Relaxed crystal structures

YThAs2 (R-3m), relaxed in r2SCAN:
{"group": "R-3m", "cell": {"a": 4.195, "c": 20.412}, "sites": [["Th", "3a", 0, 0, 0], ["Y", "3b", 0, 0, 0.5], ["As", "6c", 0, 0, 0.2475]]}

YThSb2 (R-3m), relaxed in r2SCAN:
{"group": "R-3m", "cell": {"a": 4.456, "c": 21.708}, "sites": [["Th", "3a", 0, 0, 0], ["Y", "3b", 0, 0, 0.5], ["Sb", "6c", 0, 0, 0.2471]]}

ThRhPd2 (P4/mmm), relaxed in r2SCAN:
{"group": "P4/mmm", "cell": {"a": 4.076, "c": 4.316}, "sites": [["Th", "1a", 0, 0, 0], ["Rh", "1c", 0.5, 0.5, 0], ["Pd", "2e", 0, 0.5, 0.5]]}

ThIrPt2 (P4/mmm), relaxed in r2SCAN:
{"group": "P4/mmm", "cell": {"a": 4.16, "c": 4.231}, "sites": [["Th", "1a", 0, 0, 0], ["Ir", "1c", 0.5, 0.5, 0], ["Pt", "2e", 0, 0.5, 0.5]]}

ThIrPd2 (P4/mmm), relaxed in r2SCAN:
{"group": "P4/mmm", "cell": {"a": 4.119, "c": 4.267}, "sites": [["Th", "1a", 0, 0, 0], ["Ir", "1c", 0.5, 0.5, 0], ["Pd", "2e", 0, 0.5, 0.5]]}

ThRhPd2 (P42/mmc), relaxed in r2SCAN:
{"group": "P4_2/mmc", "cell": {"a": 4.185, "c": 8.192}, "sites": [["Th", "2e", 0, 0, 0.25], ["Pd", "2f", 0.5, 0.5, 0.25], ["Rh", "2c", 0, 0.5, 0], ["Pd", "2d", 0, 0.5, 0.5]]}

ThRhPd2 (Cmcm), relaxed in r2SCAN:
{"group": "Cmcm", "cell": {"a": 5.767, "b": 10.381, "c": 9.604}, "sites": [["Th", "4a", 0, 0, 0], ["Th", "4c", 0, 0.348, 0.25], ["Rh", "4b", 0, 0.5, 0], ["Rh", "4c", 0, 0.8372, 0.25], ["Pd", "8d", 0.25, 0.25, 0], ["Pd", "8g", 0.2615, 0.0987, 0.25]]}
